Relaxed crystal structures

La2NiN3 (Immm), relaxed in r2SCAN:
{"group": "Immm", "cell": {"a": 3.722, "b": 3.737, "c": 12.699}, "sites": [["La", "4i", 0, 0, 0.3523], ["Ni", "2a", 0, 0, 0], ["N", "2d", 0.5, 0, 0.5], ["N", "4i", 0, 0, 0.1591]]}

SrCe2N3 (P63/mmc), relaxed in r2SCAN:
{"group": "P6_3/mmc", "cell": {"a": 3.619, "c": 17.984}, "sites": [["Sr", "2b", 0, 0, 0.25], ["Ce", "4f", "1/3", "2/3", 0.0835], ["N", "2a", 0, 0, 0], ["N", "4f", "1/3", "2/3", 0.6511]]}
